Relaxed crystal structures

Li2BaI4 (I-42d), relaxed in r2SCAN:
{"group": "I-42d", "cell": {"a": 11.005, "c": 8.96}, "sites": [["Li", "8d", 0.4286, 0.25, 0.125], ["Ba", "4a", 0, 0, 0], ["I", "16e", 0.0331, 0.6967, 0.9072]]}

Li2BaI4 (Cccm), relaxed in r2SCAN:
{"group": "Cccm", "cell": {"a": 7.434, "b": 11.929, "c": 12.008}, "sites": [["Ba", "4a", 0, 0, 0.25], ["Li", "8l", 0.0045, 0.2664, 0], ["I", "8k", 0.25, 0.25, 0.1741], ["I", "8l", 0.767, 0.078, 0]]}

Ag2In2Te3Se (C2), relaxed in r2SCAN:
{"group": "C2", "cell": {"a": 14.062, "b": 6.449, "c": 6.406, "beta": 116.46}, "sites": [["Ag", "4c", 0.1188, 0, 0.8559], ["In", "4c", 0.1221, 0.4797, 0.381], ["Te", "2a", 0, 0.7379, 0], ["Te", "4c", 0.2501, 0.7364, 0.756], ["Se", "2b", 0, 0.2468, 0.5]]}
